Relaxed structures from a DFT study of the reaction SiCl4(g) → SiCl3* + Cl* (dissociative adsorption) at two neighbouring top atoms (bare Si and bare Si) on otherwise H-covered Si(111)

They can include metastable forms and reference structures, such as a clean host or a free molecule. Learned potentials proposed many of the starting structures, and made any amorphous part.

A slab (Cl4H16Si73), relaxed in r2SCAN+rVV10 with the first 27 atoms held:
93
Lattice="11.5311 0 0 -5.7655 9.9862 0 0 0 30" pbc="T T F"
H 0 0 6
H 3.844 0 6
H 7.687 0 6
H -1.922 3.329 6
H 1.922 3.329 6
H 5.765 3.329 6
H -3.844 6.657 6
H 0 6.657 6
H 3.844 6.657 6
Si 0 0 7.49
Si 3.844 0 7.49
Si 7.687 0 7.49
Si -1.922 3.329 7.49
Si 1.922 3.329 7.49
Si 5.765 3.329 7.49
Si -3.844 6.657 7.49
Si 0 6.657 7.49
Si 3.844 6.657 7.49
Si 0 2.219 8.275
Si 3.844 2.219 8.275
Si 7.687 2.219 8.275
Si -1.922 5.548 8.275
Si 1.922 5.548 8.275
Si 5.766 5.548 8.275
Si -3.844 8.877 8.275
Si 0 8.877 8.275
Si 3.844 8.877 8.275
Si 0 2.22 10.627
Si 3.844 2.219 10.625
Si 7.689 2.217 10.624
Si -1.92 5.547 10.625
Si 1.92 5.548 10.626
Si 5.765 5.546 10.621
Si -3.842 8.878 10.621
Si 0.001 8.876 10.624
Si 3.844 8.877 10.625
Si 1.923 1.11 11.412
Si 5.766 1.108 11.41
Si 9.611 1.109 11.415
Si 0 4.437 11.419
Si 3.843 4.439 11.409
Si 7.688 4.436 11.404
Si -1.921 7.768 11.406
Si 1.922 7.766 11.413
Si 5.769 7.766 11.398
Si 5.774 7.765 13.746
Si 1.922 1.109 13.767
Si 5.767 1.108 13.763
Si 9.613 1.108 13.771
Si -0.002 4.437 13.779
Si 3.843 4.441 13.763
Si 7.686 4.436 13.754
Si -1.922 7.77 13.758
Si 1.923 7.765 13.768
Si 5.764 3.329 14.54
Si -3.84 6.653 14.537
Si 3.855 6.662 14.539
Si -5.761 9.977 14.546
Si 3.845 0 14.55
Si 1.924 3.329 14.556
Si 9.603 3.328 14.556
Si -0.003 6.66 14.552
Si 1.924 9.984 14.551
Si 1.933 3.329 16.925
Si 5.763 3.329 16.889
Si 9.604 3.326 16.919
Si -3.836 6.648 16.886
Si -0.001 6.659 16.912
Si 3.863 6.667 16.895
Si -5.757 9.973 16.906
Si -1.917 9.985 16.903
Si 1.925 9.983 16.902
Si 0.005 2.21 17.58
Si 1.94 5.561 17.58
Si 3.855 2.214 17.674
Si 7.675 2.214 17.661
Si -1.92 5.546 17.674
Si 5.775 5.544 17.659
Si -3.832 8.86 17.659
Si 0.004 8.878 17.671
Si 3.847 8.88 17.673
H 3.876 2.217 19.169
H 7.632 2.212 19.155
H 5.775 5.544 19.155
H -1.942 5.557 19.169
H -3.824 8.825 19.152
H 0.003 8.885 19.167
H 3.852 8.879 19.168
Cl 0.984 4.325 20.792
Cl 1.316 1.051 21.097
Cl 9.84 2.419 21.138
Si 0.242 2.663 21.681
Cl 0.36 2.862 23.689
